Relaxed structures: Pm-3m AuZn(110) on Fm-3m Rh(100)

3 cells of AuZn(110) on 6 of Rh(100), with [1-11] along [011]; the film is strained by +4.7% and −1.3% in the plane and −1.8% along its normal. The learned potential PET-MAD placed the film on the substrate, for up to three pairs of terminations. DFT then relaxed up to 6 Å on each side of the interface, with the rest of the substrate held and the rest of the film rigid, and the same atoms of each slab alone.

The interface (18 Au, 42 Rh and 18 Zn atoms), relaxed in r2SCAN+rVV10:
78
Lattice="5.3662 0 0 0 8.0494 0 0 0 38.4" pbc="T T F"
Rh 0.005 2.68 7.148
Rh 2.688 2.68 7.148
Rh 0.005 5.363 7.148
Rh 2.688 5.363 7.148
Rh 0.005 8.046 7.148
Rh 2.688 8.046 7.148
Rh 1.343 1.339 8.956
Rh 4.026 1.339 8.956
Rh 1.343 4.022 8.956
Rh 4.026 4.022 8.956
Rh 1.343 6.706 8.956
Rh 4.026 6.706 8.956
Rh 0.001 0 10.85
Rh 2.684 0 10.85
Rh 0.001 2.683 10.85
Rh 2.684 2.683 10.85
Rh 0.001 5.366 10.85
Rh 2.684 5.366 10.85
Rh 1.342 1.342 12.744
Rh 4.025 1.342 12.744
Rh 1.342 4.025 12.744
Rh 4.025 4.025 12.744
Rh 1.342 6.708 12.744
Rh 4.025 6.708 12.744
Rh 0.002 2.682 14.65
Rh 2.684 2.682 14.65
Rh 2.689 5.369 14.65
Rh 0.003 0 14.652
Rh 2.685 0.001 14.652
Rh 0.007 5.369 14.651
Rh 1.349 1.332 16.545
Rh 4.029 1.35 16.545
Rh 4.031 4.025 16.52
Rh 1.345 6.72 16.547
Rh 4.032 6.702 16.547
Rh 1.351 4.026 16.55
Rh 0.009 0.008 18.413
Rh 2.691 0 18.414
Rh 0.016 2.691 18.386
Rh 2.696 2.689 18.399
Rh 0.002 5.362 18.396
Rh 2.684 5.36 18.387
Zn 1.416 1.343 20.235
Zn 4.026 4.029 20.239
Zn 1.304 6.707 20.21
Au 4.109 1.413 20.501
Au 1.345 4.023 20.519
Au 3.974 6.659 20.502
Zn 0.224 2.537 22.489
Zn 2.398 5.544 22.467
Au 2.906 2.819 22.648
Au 5.069 5.202 22.625
Au 1.027 7.998 22.563
Zn 3.696 0.043 22.679
Zn 1.955 1.374 24.732
Au 1.246 4.053 24.725
Au 4.654 1.4 24.772
Zn 3.913 4.104 24.769
Zn 0.163 6.741 24.78
Au 2.841 6.768 24.815
Au 1.127 0.041 26.946
Zn 3.81 0.041 26.946
Zn 0.232 2.724 26.946
Au 2.915 2.724 26.946
Zn 2.021 5.407 26.946
Au 4.704 5.407 26.946
Zn 2.021 1.382 29.114
Au 4.705 1.385 29.083
Au 1.128 4.068 29.083
Zn 3.809 4.065 29.114
Zn 0.232 6.748 29.114
Au 2.917 6.751 29.083
Au 1.129 0.038 31.241
Au 2.918 2.722 31.241
Au 4.706 5.405 31.241
Zn 3.812 0.039 31.331
Zn 0.234 2.722 31.331
Zn 2.023 5.405 31.331

The strained slab of Pm-3m AuZn(110) alone (18 Au and 18 Zn atoms), relaxed in r2SCAN+rVV10:
36
Lattice="5.3662 0 0 0 8.0494 0 0 0 24" pbc="T T F"
Zn 2.058 1.372 6.489
Zn 3.784 4.105 6.476
Zn 0.155 6.849 6.488
Au 4.752 1.533 6.569
Au 1.099 4.13 6.614
Au 2.83 6.678 6.58
Zn 3.783 0.097 8.601
Zn 0.202 2.805 8.741
Au 1.1 0.091 8.77
Au 2.881 2.76 8.768
Zn 1.98 5.434 8.76
Au 4.666 5.482 8.776
Zn 1.96 1.448 10.931
Au 4.638 1.414 10.867
Au 1.078 4.118 10.929
Zn 3.761 4.129 10.925
Zn 0.214 6.81 10.932
Au 2.905 6.842 10.877
Au 1.118 0.081 13.08
Zn 3.801 0.081 13.08
Zn 0.224 2.764 13.08
Au 2.907 2.764 13.08
Zn 2.012 5.447 13.08
Au 4.696 5.447 13.08
Zn 2.012 1.422 15.249
Au 4.697 1.425 15.218
Au 1.119 4.108 15.218
Zn 3.801 4.105 15.249
Zn 0.224 6.788 15.249
Au 2.908 6.791 15.218
Au 1.12 0.079 17.376
Au 2.909 2.762 17.376
Au 4.698 5.445 17.376
Zn 3.803 0.079 17.465
Zn 0.226 2.762 17.465
Zn 2.014 5.445 17.465
